Relaxed structures from a DFT study of S substituting for Mo at the coincidence interface of tetragonal MoSi2(110) with N-terminated wurtzite AlN(000-1)

They can include metastable forms and reference structures, such as a clean host or a free molecule. Learned potentials proposed many of the starting structures, and made any amorphous part.

A periodic cell (Al36Mo26N36SSi54), relaxed in r2SCAN with the first 30 atoms held:
153
Lattice="9.0347 0 0 4.4959 7.8367 0 1.1527 0.6486 26.192" pbc="T T T"
N 10.333 1.207 21.511
N 4.281 1.218 21.628
N 7.326 1.229 21.636
N 5.795 3.817 21.647
N 8.833 3.816 21.558
N 11.825 3.796 21.621
N 13.349 6.432 21.631
N 7.306 6.453 21.562
N 10.301 6.428 21.676
Al 10.304 2.911 22.219
Al 7.253 8.177 22.232
Al 4.296 2.95 22.343
Al 7.338 2.995 22.297
Al 8.756 5.531 22.294
Al 5.85 5.563 22.297
Al 11.84 5.551 22.33
Al 10.307 8.196 22.339
Al 13.354 8.193 22.272
Si 12.154 7.495 24.739
Mo 9.971 0.997 24.803
Si 7.702 2.291 24.816
Si 9.954 3.616 24.793
Mo 7.682 4.904 24.838
Si 5.426 6.222 24.814
Si 9.951 6.218 24.806
Si 7.698 7.517 24.796
Si 3.211 2.314 24.908
Si 5.39 3.575 24.898
Mo 12.213 4.898 24.947
Mo 5.437 1.001 24.951
Si 12.197 7.536 0.831
Si 0.888 0.986 0.888
Si 5.415 0.988 0.89
Mo 7.677 2.302 0.893
Si 5.426 3.614 0.891
Si 9.935 3.615 0.887
Si 3.143 4.911 0.886
Si 7.657 4.906 0.852
Mo 5.409 6.22 0.893
Mo 9.93 6.223 0.922
Si 7.671 7.526 0.89
Mo 3.156 2.299 0.961
Si 4.298 5.577 3.15
Si 11.047 6.868 3.146
Mo 4.3 0.344 3.186
Mo 8.815 0.342 3.163
Si 2.043 1.652 3.169
Si 6.566 1.654 3.155
Si 8.795 2.949 3.152
Si 4.284 2.95 3.174
Mo 6.55 4.263 3.167
Mo 11.065 4.261 3.179
Si 8.815 5.576 3.151
Si 6.531 6.866 3.157
Si 0.903 0.99 5.425
Si 5.417 0.987 5.438
Mo 3.166 2.309 5.444
Mo 7.684 2.296 5.426
Si 5.439 3.616 5.426
Si 9.949 3.613 5.413
Si 3.153 4.909 5.412
Si 7.668 4.909 5.422
Mo 5.419 6.227 5.426
Mo 9.938 6.213 5.439
Si 7.689 7.537 5.443
Si 12.198 7.533 5.422
Mo 4.31 0.343 7.712
Mo 8.827 0.342 7.682
Si 2.052 1.645 7.713
Si 6.568 1.647 7.709
Si 4.306 2.928 7.706
Si 8.797 2.953 7.677
Mo 6.555 4.265 7.667
Mo 11.071 4.263 7.7
Si 4.314 5.572 7.667
Si 8.808 5.594 7.703
Si 6.545 6.876 7.706
Si 11.058 6.88 7.708
Si 3.24 4.813 9.824
Si 0.944 0.95 9.938
Mo 7.69 2.354 9.885
Si 5.477 3.564 9.939
Si 9.885 3.697 9.854
Mo 5.436 6.176 9.898
Si 12.19 7.558 9.929
Mo 3.226 2.265 9.979
Si 7.658 4.962 9.956
Mo 9.915 6.256 9.98
Si 5.456 1.067 10.112
Si 7.703 7.46 10.052
Mo 9.95 2.502 11.96
Mo 12.092 5.944 11.95
Si 2.46 0.59 12.076
Si 3.854 3.439 12.162
Si 7.398 3.445 12.153
Si 9.298 5.052 12.174
Si 5.614 5.163 12.17
Si 10.668 7.996 12.195
S 8.453 0.454 12.522
N 4.201 2.966 13.923
N 8.886 5.529 13.933
N 7.283 8.139 13.873
N 5.779 0.351 13.956
N 7.262 2.975 13.979
N 5.782 5.554 13.98
N 10.267 2.876 14.105
N 11.836 5.588 14.095
N 13.272 8.159 14.263
Al 7.34 6.39 14.531
Al 4.259 1.223 14.555
Al 2.703 3.837 14.647
Al 5.736 3.808 14.631
Al 1.316 1.185 14.708
Al 7.246 1.265 14.708
Al 8.8 3.794 14.671
Al 4.291 6.378 14.745
Al 10.335 6.441 14.66
N 7.299 6.42 16.449
N 4.286 1.212 16.459
N 2.767 3.825 16.54
N 5.769 3.814 16.51
N 8.78 3.821 16.546
N 10.298 6.449 16.543
N 1.287 1.181 16.57
N 7.274 1.224 16.568
N 4.286 6.418 16.6
Al 4.265 2.944 17.178
Al 10.303 2.944 17.172
Al 7.274 2.961 17.209
Al 5.802 5.553 17.186
Al 8.797 5.567 17.176
Al 11.797 5.557 17.219
Al 7.301 8.151 17.155
Al 10.27 8.18 17.21
Al 13.289 8.168 17.202
N 10.314 2.952 19.042
N 7.304 8.165 19.026
N 4.289 2.944 19.063
N 7.288 2.952 19.082
N 5.796 5.552 19.068
N 8.806 5.567 19.055
N 11.804 5.561 19.105
N 10.29 8.173 19.096
N 13.292 8.169 19.072
Al 1.288 1.203 19.651
Al 4.288 1.21 19.741
Al 2.781 3.811 19.732
Al 5.785 3.817 19.749
Al 8.811 3.822 19.694
Al 4.289 6.43 19.743
Al 7.301 6.434 19.701
Al 7.305 1.213 19.752
Al 10.298 6.432 19.775

A periodic cell (Al36Mo26N36SSi54), relaxed in r2SCAN with the first 30 atoms held:
153
Lattice="9.0347 0 0 4.4959 7.8367 0 1.1527 0.6486 26.192" pbc="T T T"
N 10.333 1.207 21.511
N 4.281 1.218 21.628
N 7.326 1.229 21.636
N 5.795 3.817 21.647
N 8.833 3.816 21.558
N 11.825 3.796 21.621
N 13.349 6.432 21.631
N 7.306 6.453 21.562
N 10.301 6.428 21.676
Al 10.304 2.911 22.219
Al 7.253 8.177 22.232
Al 4.296 2.95 22.343
Al 7.338 2.995 22.297
Al 8.756 5.531 22.294
Al 5.85 5.563 22.297
Al 11.84 5.551 22.33
Al 10.307 8.196 22.339
Al 13.354 8.193 22.272
Si 12.154 7.495 24.739
Mo 9.971 0.997 24.803
Si 7.702 2.291 24.816
Si 9.954 3.616 24.793
Mo 7.682 4.904 24.838
Si 5.426 6.222 24.814
Si 9.951 6.218 24.806
Si 7.698 7.517 24.796
Si 3.211 2.314 24.908
Si 5.39 3.575 24.898
Mo 12.213 4.898 24.947
Mo 5.437 1.001 24.951
Si 7.662 4.898 0.845
Si 12.203 7.529 0.825
Si 0.893 0.978 0.881
Si 5.421 0.98 0.884
Mo 7.683 2.295 0.889
Si 5.431 3.606 0.884
Si 9.941 3.607 0.882
Si 3.149 4.904 0.881
Mo 5.415 6.212 0.889
Mo 9.936 6.216 0.916
Si 7.676 7.518 0.885
Mo 3.161 2.292 0.956
Si 6.578 1.639 3.142
Si 8.805 2.934 3.143
Si 4.311 5.563 3.142
Si 8.826 5.56 3.135
Si 6.54 6.85 3.149
Si 11.057 6.852 3.136
Mo 4.311 0.328 3.176
Mo 8.825 0.328 3.153
Si 2.055 1.637 3.159
Si 4.296 2.936 3.161
Mo 6.561 4.247 3.158
Mo 11.077 4.247 3.171
Si 0.918 0.965 5.406
Si 5.433 0.964 5.416
Mo 3.188 2.282 5.428
Mo 7.704 2.274 5.416
Si 5.456 3.597 5.415
Si 9.967 3.592 5.396
Si 3.17 4.887 5.402
Si 7.683 4.889 5.402
Mo 5.433 6.205 5.416
Mo 9.948 6.194 5.426
Si 7.703 7.51 5.424
Si 12.215 7.509 5.403
Mo 6.572 4.243 7.647
Mo 4.325 0.312 7.712
Mo 8.845 0.311 7.668
Si 2.082 1.622 7.667
Si 6.59 1.625 7.683
Si 4.323 2.904 7.682
Si 8.825 2.937 7.652
Mo 11.101 4.232 7.676
Si 4.331 5.549 7.684
Si 8.826 5.544 7.702
Si 6.557 6.841 7.706
Si 11.072 6.839 7.654
Mo 7.737 2.295 9.849
Si 5.518 3.577 9.85
Si 0.943 1.001 9.883
Si 10.002 3.544 9.875
Si 3.206 4.785 9.865
Mo 5.446 6.164 9.943
Mo 9.902 6.186 9.93
Si 12.152 7.543 9.872
Si 5.44 0.999 10.029
Mo 3.253 2.268 9.973
Si 7.696 4.873 10.022
Si 7.729 7.441 10.018
Mo 8.797 0.473 12.018
Mo 11.918 5.967 11.971
Si 2.279 0.5 12.052
Si 6.861 2.503 12.193
Si 4.36 3.219 12.188
Si 9.497 5.293 12.255
Si 5.278 5.535 12.282
Si 10.651 8.059 12.312
S 9.673 2.96 12.384
N 2.765 0.379 13.869
N 8.813 5.551 13.925
N 7.172 2.939 13.984
N 4.205 2.971 14.001
N 5.777 5.572 14.001
N 10.241 2.982 14.118
N 11.814 5.609 14.13
N 10.237 8.159 14.073
N 8.793 0.4 14.175
Al 7.3 6.463 14.536
Al 4.244 1.229 14.616
Al 1.272 1.211 14.693
Al 7.266 1.214 14.72
Al 5.717 3.836 14.678
Al 8.679 3.824 14.662
Al 2.739 3.885 14.669
Al 10.3 6.424 14.71
Al 4.262 6.49 14.696
N 7.282 6.452 16.449
N 4.273 1.229 16.506
N 2.753 3.841 16.547
N 5.757 3.839 16.54
N 8.746 3.838 16.532
N 1.282 1.229 16.558
N 7.265 1.231 16.586
N 4.273 6.448 16.579
N 10.276 6.448 16.577
Al 4.253 2.961 17.2
Al 7.254 2.966 17.221
Al 10.282 2.976 17.178
Al 5.78 5.585 17.186
Al 8.769 5.582 17.189
Al 11.796 5.58 17.221
Al 7.282 8.181 17.167
Al 10.261 8.188 17.225
Al 13.287 8.191 17.195
N 10.303 2.968 19.043
N 7.291 8.177 19.034
N 4.28 2.956 19.076
N 7.279 2.961 19.089
N 5.786 5.565 19.068
N 8.792 5.574 19.061
N 11.8 5.572 19.107
N 10.283 8.18 19.107
N 13.29 8.18 19.07
Al 4.28 1.219 19.745
Al 10.314 1.216 19.655
Al 8.799 3.83 19.7
Al 11.807 3.824 19.737
Al 7.289 6.446 19.704
Al 13.317 6.443 19.744
Al 7.3 1.219 19.753
Al 5.778 3.83 19.751
Al 10.291 6.438 19.776

A slab (Al36Mo26N36SSi54, net moment 6.1 μB), relaxed in r2SCAN with the first 30 atoms held:
153
Lattice="9.0347 0 0 4.4959 7.8367 0 0 0 37.78" pbc="T T F"
N 1.298 1.207 13.974
N 8.833 3.816 14.021
N 7.306 6.453 14.024
N 4.281 1.218 14.091
N 7.326 1.229 14.098
N 2.79 3.796 14.084
N 5.795 3.817 14.109
N 4.314 6.432 14.093
N 10.301 6.428 14.138
Al 2.757 0.34 14.695
Al 8.858 0.356 14.735
Al 10.304 2.911 14.682
Al 5.811 0.359 14.801
Al 4.296 2.95 14.805
Al 7.338 2.995 14.759
Al 8.756 5.531 14.757
Al 5.85 5.563 14.759
Al 11.84 5.551 14.793
Si 12.154 7.495 17.202
Mo 0.936 0.997 17.265
Si 7.702 2.291 17.278
Si 9.954 3.616 17.256
Mo 7.682 4.904 17.3
Si 5.426 6.222 17.276
Si 9.951 6.218 17.268
Si 7.698 7.517 17.259
Mo 5.437 1.001 17.413
Si 3.211 2.314 17.371
Si 5.39 3.575 17.36
Mo 3.178 4.898 17.41
N 5.815 0.338 6.499
N 10.325 2.952 6.506
N 5.798 5.563 6.502
N 4.301 2.95 6.748
N 11.822 5.565 6.749
N 2.804 0.339 6.754
N 8.823 0.337 6.755
N 7.311 2.95 6.75
N 8.813 5.565 6.752
Al 4.383 1.169 7.102
Al 7.245 1.169 7.107
Al 1.295 1.292 7.095
Al 2.726 3.784 7.099
Al 8.888 3.782 7.097
Al 5.806 3.905 7.101
Al 4.364 6.392 7.106
Al 7.234 6.392 7.099
Al 10.318 6.52 7.108
N 1.294 1.206 9.038
N 4.314 1.214 9.042
N 7.317 1.212 9.047
N 2.803 3.83 9.041
N 5.807 3.82 9.04
N 8.812 3.826 9.038
N 4.29 6.432 9.046
N 7.308 6.433 9.039
N 10.322 6.437 9.047
Al 2.809 0.339 9.621
Al 8.819 0.335 9.634
Al 4.303 2.952 9.643
Al 7.31 2.951 9.641
Al 10.327 2.956 9.615
Al 5.799 5.561 9.637
Al 8.817 5.567 9.637
Al 5.815 0.338 9.658
Al 11.822 5.565 9.658
N 2.812 0.34 11.526
N 8.813 0.332 11.546
N 10.33 2.957 11.522
N 8.819 5.568 11.546
N 5.814 0.336 11.582
N 4.303 2.951 11.559
N 7.306 2.951 11.557
N 5.797 5.557 11.554
N 11.819 5.565 11.581
Al 1.296 1.209 12.087
Al 8.822 3.825 12.129
Al 7.309 6.438 12.132
Al 4.303 1.213 12.171
Al 7.321 1.215 12.183
Al 2.796 3.818 12.166
Al 5.803 3.821 12.177
Al 4.298 6.434 12.18
Al 10.311 6.432 12.21
Si 4.323 0.341 19.54
Si 8.851 0.348 19.48
Si 2.035 1.634 19.533
Si 6.563 1.639 19.539
Mo 8.826 2.95 19.542
Si 6.575 4.263 19.536
Si 11.087 4.262 19.538
Si 4.292 5.558 19.537
Si 8.803 5.554 19.501
Mo 6.556 6.869 19.542
Mo 4.304 2.948 19.613
Mo 11.078 6.871 19.567
Mo 0.923 0.99 21.808
Mo 5.443 0.991 21.827
Si 3.186 2.301 21.814
Si 7.711 2.303 21.8
Si 5.429 3.6 21.815
Si 9.94 3.599 21.799
Mo 3.173 4.911 21.826
Mo 7.694 4.911 21.812
Si 5.44 6.224 21.8
Si 9.959 6.224 21.799
Si 7.673 7.513 21.802
Si 12.19 7.515 21.792
Si 4.327 0.345 24.076
Si 8.839 0.34 24.059
Si 2.037 1.633 24.064
Si 6.559 1.636 24.075
Mo 8.828 2.947 24.071
Mo 4.309 2.952 24.076
Si 6.581 4.266 24.062
Si 11.09 4.264 24.067
Si 4.291 5.56 24.074
Si 8.809 5.557 24.072
Mo 6.554 6.87 24.071
Mo 11.073 6.87 24.079
Mo 0.921 0.983 26.328
Mo 5.441 0.999 26.349
Si 3.178 2.301 26.301
Si 7.71 2.304 26.323
Si 5.446 3.61 26.317
Si 9.951 3.6 26.349
Mo 3.186 4.9 26.344
Mo 7.693 4.913 26.324
Si 5.439 6.213 26.341
Si 9.955 6.216 26.336
Si 7.678 7.51 26.351
Si 12.201 7.521 26.365
Si 2.087 1.546 28.486
Mo 4.3 2.931 28.533
Mo 8.894 2.956 28.527
Mo 11.048 6.879 28.54
Si 8.772 0.442 28.64
Si 6.574 1.705 28.627
Si 11.063 4.331 28.649
Si 4.349 5.514 28.601
Si 8.819 5.564 28.578
Mo 6.561 6.828 28.564
Si 4.32 0.29 28.692
Si 6.662 4.217 28.672
Si 10.36 2.751 30.559
Mo 3.643 3.942 30.701
Mo 4.277 6.966 30.663
Si 6.693 0.423 30.754
Si 4.657 1.612 30.788
Si 6.066 5.22 30.824
Si 11.06 5.857 30.927
Si 7.08 7.348 31.018
S 1.038 0.758 31.958

A slab (Al36Mo27N36Si54, net moment 6.1 μB), relaxed in r2SCAN with the first 30 atoms held:
153
Lattice="9.0347 0 0 4.4959 7.8367 0 0 0 37.78" pbc="T T F"
N 1.298 1.207 13.974
N 8.833 3.816 14.021
N 7.306 6.453 14.024
N 4.281 1.218 14.091
N 7.326 1.229 14.098
N 2.79 3.796 14.084
N 5.795 3.817 14.109
N 4.314 6.432 14.093
N 10.301 6.428 14.138
Al 2.757 0.34 14.695
Al 8.858 0.356 14.735
Al 10.304 2.911 14.682
Al 5.811 0.359 14.801
Al 4.296 2.95 14.805
Al 7.338 2.995 14.759
Al 8.756 5.531 14.757
Al 5.85 5.563 14.759
Al 11.84 5.551 14.793
Si 12.154 7.495 17.202
Mo 0.936 0.997 17.265
Si 7.702 2.291 17.278
Si 9.954 3.616 17.256
Mo 7.682 4.904 17.3
Si 5.426 6.222 17.276
Si 9.951 6.218 17.268
Si 7.698 7.517 17.259
Mo 5.437 1.001 17.413
Si 3.211 2.314 17.371
Si 5.39 3.575 17.36
Mo 3.178 4.898 17.41
N 5.815 0.337 6.5
N 10.325 2.952 6.506
N 5.798 5.564 6.502
N 4.301 2.95 6.748
N 7.311 2.95 6.75
N 11.822 5.565 6.749
N 2.804 0.339 6.754
N 8.824 0.337 6.755
N 8.813 5.565 6.752
Al 4.383 1.169 7.102
Al 7.246 1.169 7.107
Al 1.295 1.293 7.095
Al 2.726 3.784 7.1
Al 8.888 3.782 7.097
Al 5.806 3.906 7.101
Al 4.364 6.392 7.105
Al 7.234 6.392 7.099
Al 10.318 6.519 7.108
N 1.294 1.206 9.038
N 4.314 1.214 9.042
N 7.317 1.212 9.047
N 2.803 3.83 9.041
N 5.807 3.82 9.04
N 8.812 3.826 9.038
N 4.29 6.432 9.046
N 7.308 6.433 9.039
N 10.322 6.437 9.047
Al 2.809 0.339 9.621
Al 8.819 0.335 9.634
Al 4.303 2.952 9.643
Al 7.31 2.951 9.641
Al 10.327 2.956 9.615
Al 5.799 5.561 9.637
Al 8.817 5.567 9.637
Al 5.815 0.338 9.658
Al 11.822 5.565 9.658
N 2.812 0.34 11.526
N 8.813 0.332 11.546
N 10.33 2.957 11.522
N 8.819 5.568 11.546
N 5.814 0.336 11.581
N 4.303 2.951 11.559
N 7.306 2.951 11.557
N 5.797 5.557 11.553
N 11.819 5.565 11.582
Al 1.296 1.209 12.087
Al 8.822 3.825 12.129
Al 7.309 6.438 12.132
Al 4.303 1.213 12.171
Al 7.32 1.215 12.183
Al 2.796 3.818 12.166
Al 5.803 3.821 12.177
Al 4.298 6.434 12.18
Al 10.311 6.432 12.21
Si 4.323 0.34 19.538
Si 8.852 0.348 19.479
Si 2.034 1.632 19.532
Si 6.562 1.637 19.538
Mo 8.826 2.949 19.544
Si 6.575 4.263 19.535
Si 11.087 4.261 19.536
Si 4.292 5.558 19.536
Si 8.802 5.552 19.5
Mo 6.556 6.868 19.545
Mo 4.304 2.948 19.615
Mo 11.078 6.87 19.57
Mo 0.923 0.989 21.814
Mo 5.443 0.989 21.832
Si 3.186 2.299 21.811
Si 7.711 2.301 21.797
Si 5.43 3.599 21.815
Si 9.94 3.597 21.797
Mo 3.175 4.911 21.83
Mo 7.695 4.91 21.819
Si 5.443 6.225 21.8
Si 9.958 6.222 21.793
Si 7.672 7.511 21.803
Si 12.19 7.515 21.793
Si 4.323 0.34 24.077
Si 8.845 0.339 24.064
Si 2.04 1.63 24.06
Si 6.557 1.633 24.072
Mo 4.307 2.95 24.078
Mo 8.831 2.944 24.082
Si 6.586 4.268 24.064
Si 11.089 4.262 24.059
Si 4.293 5.56 24.067
Si 8.811 5.559 24.069
Mo 6.557 6.87 24.09
Mo 11.072 6.866 24.081
Mo 5.437 0.993 26.343
Si 3.165 2.289 26.304
Si 7.715 2.3 26.315
Si 5.445 3.612 26.286
Si 9.946 3.593 26.336
Mo 3.182 4.91 26.332
Mo 7.696 4.912 26.339
Si 12.192 7.518 26.32
Mo 0.927 0.978 26.361
Si 5.455 6.217 26.358
Si 9.945 6.223 26.354
Si 7.677 7.508 26.396
Si 6.531 1.714 28.544
Mo 4.299 2.946 28.487
Si 4.343 5.449 28.539
Mo 11.069 6.895 28.535
Si 8.816 0.4 28.564
Si 2.109 1.612 28.647
Mo 8.849 2.951 28.564
Si 6.655 4.22 28.614
Si 11.036 4.302 28.576
Si 8.822 5.577 28.666
Mo 6.55 6.83 28.672
Si 4.325 0.272 28.763
Mo 3.543 3.785 30.645
Mo 4.059 6.715 30.577
Si 7.265 1.008 30.749
Mo 0.773 1.296 30.725
Si 4.898 1.593 30.707
Si 5.871 4.99 30.808
Si 10.833 5.836 30.832
Si 9.928 3.704 30.891
Si 6.59 7.133 31.287

A slab (Al36Mo26N36SSi54, net moment 6.1 μB), relaxed in r2SCAN with the first 30 atoms held:
153
Lattice="9.0347 0 0 4.4959 7.8367 0 0 0 37.78" pbc="T T F"
N 1.298 1.207 13.974
N 8.833 3.816 14.021
N 7.306 6.453 14.024
N 4.281 1.218 14.091
N 7.326 1.229 14.098
N 2.79 3.796 14.084
N 5.795 3.817 14.109
N 4.314 6.432 14.093
N 10.301 6.428 14.138
Al 2.757 0.34 14.695
Al 8.858 0.356 14.735
Al 10.304 2.911 14.682
Al 5.811 0.359 14.801
Al 4.296 2.95 14.805
Al 7.338 2.995 14.759
Al 8.756 5.531 14.757
Al 5.85 5.563 14.759
Al 11.84 5.551 14.793
Si 12.154 7.495 17.202
Mo 0.936 0.997 17.265
Si 7.702 2.291 17.278
Si 9.954 3.616 17.256
Mo 7.682 4.904 17.3
Si 5.426 6.222 17.276
Si 9.951 6.218 17.268
Si 7.698 7.517 17.259
Mo 5.437 1.001 17.413
Si 3.211 2.314 17.371
Si 5.39 3.575 17.36
Mo 3.178 4.898 17.41
N 5.815 0.337 6.5
N 10.325 2.952 6.506
N 5.798 5.564 6.502
N 4.301 2.95 6.748
N 7.311 2.95 6.75
N 11.822 5.565 6.749
N 2.804 0.339 6.754
N 8.824 0.337 6.755
N 8.813 5.565 6.752
Al 4.383 1.169 7.102
Al 7.246 1.169 7.107
Al 1.295 1.293 7.096
Al 2.726 3.784 7.099
Al 8.888 3.782 7.097
Al 5.806 3.906 7.101
Al 4.364 6.392 7.105
Al 7.234 6.392 7.099
Al 10.318 6.519 7.108
N 1.294 1.206 9.038
N 4.314 1.214 9.042
N 7.317 1.212 9.047
N 2.803 3.83 9.041
N 5.807 3.821 9.04
N 8.812 3.826 9.038
N 4.29 6.432 9.046
N 7.308 6.433 9.039
N 10.322 6.437 9.047
Al 2.809 0.339 9.621
Al 8.819 0.335 9.634
Al 4.304 2.952 9.643
Al 7.31 2.951 9.641
Al 10.328 2.956 9.615
Al 5.799 5.561 9.637
Al 8.817 5.567 9.637
Al 5.815 0.338 9.658
Al 11.822 5.565 9.658
N 2.812 0.34 11.526
N 8.813 0.332 11.546
N 10.33 2.957 11.522
N 8.819 5.568 11.546
N 5.814 0.336 11.581
N 4.303 2.951 11.559
N 7.306 2.951 11.557
N 5.797 5.557 11.553
N 11.819 5.566 11.581
Al 1.296 1.209 12.087
Al 8.822 3.825 12.129
Al 7.309 6.438 12.132
Al 4.303 1.213 12.171
Al 7.32 1.215 12.183
Al 2.796 3.818 12.166
Al 5.803 3.821 12.177
Al 4.298 6.434 12.18
Al 10.311 6.432 12.21
Si 4.323 0.341 19.538
Si 8.851 0.349 19.481
Si 2.035 1.634 19.533
Si 6.563 1.639 19.538
Mo 8.826 2.95 19.542
Si 6.575 4.263 19.536
Si 11.087 4.261 19.537
Si 4.292 5.558 19.536
Si 8.803 5.553 19.501
Mo 6.556 6.869 19.541
Mo 4.304 2.948 19.613
Mo 11.078 6.871 19.568
Mo 0.923 0.989 21.808
Mo 5.443 0.991 21.827
Si 3.186 2.3 21.812
Si 7.712 2.302 21.798
Si 5.429 3.599 21.817
Si 9.94 3.597 21.802
Mo 3.174 4.909 21.825
Mo 7.694 4.911 21.812
Si 5.441 6.225 21.799
Si 9.96 6.223 21.795
Si 7.672 7.513 21.802
Si 12.19 7.515 21.795
Si 4.328 0.345 24.069
Si 8.842 0.343 24.065
Si 2.042 1.637 24.066
Si 6.558 1.635 24.075
Mo 8.826 2.947 24.072
Mo 4.307 2.954 24.079
Si 6.579 4.265 24.06
Si 11.093 4.264 24.069
Si 4.29 5.559 24.068
Si 8.808 5.557 24.066
Mo 6.557 6.873 24.073
Mo 11.075 6.865 24.077
Mo 0.926 0.984 26.334
Mo 5.448 0.981 26.326
Si 7.698 2.298 26.339
Si 5.43 3.598 26.322
Si 9.945 3.596 26.324
Mo 3.166 4.924 26.341
Mo 7.689 4.91 26.323
Si 5.438 6.219 26.328
Si 7.688 7.521 26.346
Si 12.182 7.514 26.342
Si 3.2 2.308 26.351
Si 9.953 6.226 26.354
Mo 4.288 2.94 28.545
Si 8.843 0.343 28.572
Si 2.042 1.623 28.569
Si 6.532 1.685 28.615
Mo 8.82 2.956 28.55
Si 6.582 4.249 28.608
Si 11.076 4.262 28.604
Si 4.344 5.511 28.622
Si 8.768 5.54 28.573
Mo 6.564 6.857 28.575
Si 4.376 0.388 28.715
Mo 11.097 6.902 28.668
Mo 0.917 0.982 30.706
Si 3.097 2.363 30.695
Mo 3.124 5.002 30.726
Si 9.723 6.088 30.701
Si 9.978 3.552 30.844
Si 5.471 6.176 30.832
Si 7.646 7.497 30.811
S 12.214 7.455 30.923
Si 7.82 2.625 30.953

A slab (Al36Mo26N36SSi54, net moment 5.1 μB), relaxed in r2SCAN with the first 30 atoms held:
153
Lattice="9.0347 0 0 4.4959 7.8367 0 0 0 37.78" pbc="T T F"
N 1.298 1.207 13.974
N 8.833 3.816 14.021
N 7.306 6.453 14.024
N 4.281 1.218 14.091
N 7.326 1.229 14.098
N 2.79 3.796 14.084
N 5.795 3.817 14.109
N 4.314 6.432 14.093
N 10.301 6.428 14.138
Al 2.757 0.34 14.695
Al 8.858 0.356 14.735
Al 10.304 2.911 14.682
Al 5.811 0.359 14.801
Al 4.296 2.95 14.805
Al 7.338 2.995 14.759
Al 8.756 5.531 14.757
Al 5.85 5.563 14.759
Al 11.84 5.551 14.793
Si 12.154 7.495 17.202
Mo 0.936 0.997 17.265
Si 7.702 2.291 17.278
Si 9.954 3.616 17.256
Mo 7.682 4.904 17.3
Si 5.426 6.222 17.276
Si 9.951 6.218 17.268
Si 7.698 7.517 17.259
Mo 5.437 1.001 17.413
Si 3.211 2.314 17.371
Si 5.39 3.575 17.36
Mo 3.178 4.898 17.41
N 5.815 0.337 6.499
N 10.325 2.952 6.505
N 5.798 5.564 6.503
N 4.302 2.95 6.749
N 7.311 2.95 6.75
N 11.822 5.565 6.749
N 2.804 0.339 6.754
N 8.824 0.337 6.755
N 8.813 5.565 6.752
Al 4.383 1.169 7.102
Al 7.246 1.169 7.107
Al 1.295 1.293 7.095
Al 2.726 3.784 7.099
Al 8.888 3.782 7.097
Al 5.806 3.906 7.101
Al 4.364 6.392 7.106
Al 7.234 6.392 7.099
Al 10.318 6.52 7.108
N 1.294 1.206 9.039
N 4.314 1.214 9.042
N 7.317 1.212 9.047
N 2.803 3.83 9.041
N 5.807 3.821 9.04
N 8.812 3.826 9.038
N 4.29 6.432 9.046
N 7.308 6.433 9.039
N 10.322 6.437 9.047
Al 2.809 0.339 9.621
Al 8.82 0.335 9.634
Al 4.304 2.952 9.643
Al 7.31 2.951 9.641
Al 10.328 2.956 9.615
Al 5.799 5.561 9.637
Al 8.817 5.567 9.637
Al 5.815 0.338 9.658
Al 11.822 5.565 9.658
N 2.812 0.34 11.526
N 8.813 0.332 11.546
N 10.33 2.957 11.522
N 8.82 5.568 11.546
N 5.814 0.336 11.581
N 4.303 2.951 11.559
N 7.306 2.951 11.557
N 5.797 5.558 11.554
N 11.819 5.566 11.582
Al 1.296 1.209 12.087
Al 8.822 3.825 12.13
Al 7.309 6.438 12.132
Al 4.303 1.213 12.171
Al 7.32 1.215 12.183
Al 2.796 3.818 12.166
Al 5.803 3.821 12.177
Al 4.298 6.434 12.18
Al 10.311 6.432 12.21
Si 4.323 0.341 19.539
Si 8.851 0.349 19.483
Si 2.035 1.633 19.535
Si 6.563 1.639 19.539
Mo 8.826 2.95 19.54
Si 6.575 4.263 19.535
Si 11.087 4.261 19.538
Si 4.292 5.558 19.537
Si 8.804 5.553 19.501
Mo 6.557 6.869 19.54
Mo 4.304 2.947 19.612
Mo 11.078 6.871 19.566
Mo 0.922 0.989 21.806
Mo 5.444 0.991 21.825
Si 3.184 2.299 21.814
Si 7.712 2.301 21.799
Si 5.43 3.599 21.815
Si 9.94 3.596 21.804
Mo 3.175 4.909 21.823
Mo 7.695 4.911 21.808
Si 5.44 6.226 21.799
Si 9.962 6.224 21.796
Si 7.673 7.514 21.803
Si 12.192 7.516 21.799
Si 4.331 0.344 24.074
Si 8.84 0.342 24.079
Si 2.036 1.633 24.072
Si 6.561 1.634 24.078
Mo 8.829 2.943 24.069
Mo 4.307 2.952 24.074
Si 6.579 4.264 24.056
Si 11.094 4.264 24.068
Si 4.291 5.56 24.071
Si 8.812 5.559 24.055
Mo 6.555 6.877 24.068
Mo 11.078 6.867 24.077
Mo 5.455 0.972 26.332
Si 3.201 2.3 26.333
Si 5.434 3.598 26.303
Si 9.945 3.601 26.311
Mo 3.166 4.926 26.339
Mo 7.691 4.911 26.286
Si 5.432 6.223 26.331
Si 7.692 7.518 26.335
Mo 0.914 0.982 26.36
Si 7.69 2.289 26.354
Si 9.958 6.229 26.35
Si 12.18 7.508 26.391
Mo 4.308 2.947 28.502
Mo 8.831 2.973 28.526
Si 6.588 4.252 28.518
Si 8.774 5.533 28.529
Si 2.063 1.63 28.558
Si 11.087 4.235 28.592
Si 4.372 5.51 28.632
Mo 6.579 6.851 28.552
Si 8.828 0.341 28.727
Si 4.35 0.379 28.686
Si 6.518 1.7 28.729
Mo 11.034 6.836 28.731
Si 3.167 2.401 30.672
Mo 3.233 4.902 30.708
Mo 1.079 1.082 30.776
Si 7.88 2.05 30.773
Si 9.893 3.634 30.753
Si 9.525 6.05 30.828
Si 5.361 6.407 30.779
Si 7.612 7.49 30.8
S 11.32 7.061 31.295
